Relaxed structures: Fm-3m LaTe(100) on Pm-3m HfRu(100)

1 cell of LaTe(100) on 2 of HfRu(100), with [01-1] along [011]; the film is strained by −0.4% and −0.4% in the plane and +0.4% along its normal. The learned potential PET-MAD placed the film on the substrate, for up to three pairs of terminations. DFT then relaxed up to 6 Å on each side of the interface, with the rest of the substrate held and the rest of the film rigid, and the same atoms of each slab alone.

The interface (8 Hf, 4 La, 8 Ru and 4 Te atoms), relaxed in r2SCAN+rVV10:
24
Lattice="3.2194 3.2194 0 -3.2194 3.2194 0 0 0 38.4" pbc="T T F"
Hf 0.003 0.003 7.663
Hf 0.003 3.223 7.663
Ru -1.609 4.827 9.202
Ru 1.61 4.827 9.202
Hf -3.217 3.219 10.89
Hf 0.003 3.219 10.89
Ru -1.61 1.61 12.492
Ru 1.61 1.61 12.492
Hf 0 0.001 14.117
Hf 0 3.22 14.119
Ru -1.61 1.611 15.691
Ru 1.609 1.611 15.691
Hf 0 0.001 17.359
Hf 0 3.221 17.353
Ru -1.61 1.612 18.834
Ru 1.609 1.612 18.834
Te 0 3.216 20.713
La 0 6.436 20.964
La 0.002 3.215 24.081
Te 0.002 6.435 24.197
Te 0.003 3.215 27.267
La 0.002 6.434 27.428
La 0.001 3.222 30.346
Te -3.217 3.221 30.769

The slab of Pm-3m HfRu(100) alone (8 Hf and 8 Ru atoms), relaxed in r2SCAN+rVV10:
16
Lattice="3.2194 3.2194 0 -3.2194 3.2194 0 0 0 25.6" pbc="T T F"
Hf 0.003 0.003 7.282
Hf 0.003 3.223 7.282
Ru -1.609 4.827 8.821
Ru 1.61 4.827 8.821
Hf -3.217 3.219 10.509
Hf 0.003 3.219 10.509
Ru -1.61 1.61 12.111
Ru 1.61 1.61 12.111
Hf 0 0.001 13.77
Hf 0 3.22 13.77
Ru -1.61 1.611 15.279
Ru 1.609 1.611 15.279
Hf -0.001 0.002 17.026
Hf -0.001 3.221 17.026
Ru -1.611 1.611 18.306
Ru 1.609 1.611 18.306

The strained slab of Fm-3m LaTe(100) alone (4 La and 4 Te atoms), relaxed in r2SCAN+rVV10:
8
Lattice="3.2194 3.2194 0 -3.2194 3.2194 0 0 0 24" pbc="T T F"
Te 0.007 3.212 6.945
La -3.212 3.212 7.42
La 0.008 3.21 10.296
Te 0.008 6.429 10.506
Te 0.007 3.214 13.543
La -3.213 3.214 13.704
La 0.006 3.221 16.622
Te -3.212 3.22 17.045

The interface (8 Hf, 4 La, 8 Ru and 4 Te atoms), relaxed in r2SCAN+rVV10:
24
Lattice="3.2194 3.2194 0 -3.2194 3.2194 0 0 0 38.4" pbc="T T F"
Ru -1.61 4.825 7.443
Ru 1.609 4.825 7.443
Hf 0.001 3.216 8.745
Hf 0.001 6.435 8.745
Ru -1.609 4.827 10.46
Ru 1.611 4.827 10.46
Hf 0 0 11.999
Hf 0 3.219 11.999
Ru 1.608 1.609 13.662
Ru 1.608 4.829 13.657
Hf -0.002 3.219 15.245
Hf 3.217 3.219 15.245
Ru 1.606 1.61 16.885
Ru 1.606 4.829 16.877
Hf -0.006 3.219 18.489
Hf 3.213 3.219 18.489
Te 1.601 4.828 20.666
La 1.602 1.609 21.208
La 1.587 4.824 24.109
Te 1.587 1.604 24.385
Te 1.584 4.822 27.405
La 1.584 1.603 27.566
La 1.583 4.83 30.484
Te 1.584 1.609 30.907

The slab of Pm-3m HfRu(100) alone (8 Hf and 8 Ru atoms), relaxed in r2SCAN+rVV10:
16
Lattice="3.2194 3.2194 0 -3.2194 3.2194 0 0 0 25.6" pbc="T T F"
Ru -1.61 4.825 7.286
Ru 1.609 4.825 7.286
Hf 0.001 3.216 8.588
Hf 0.001 6.435 8.588
Ru -1.609 4.827 10.303
Ru 1.611 4.827 10.303
Hf 0 0 11.842
Hf 0 3.219 11.842
Ru -1.61 1.61 13.514
Ru 1.609 1.61 13.514
Hf -0.001 0 15.072
Hf -0.001 3.22 15.072
Ru 1.609 1.61 16.779
Ru 1.609 4.829 16.779
Hf -0.001 3.219 18.269
Hf 3.218 3.219 18.269
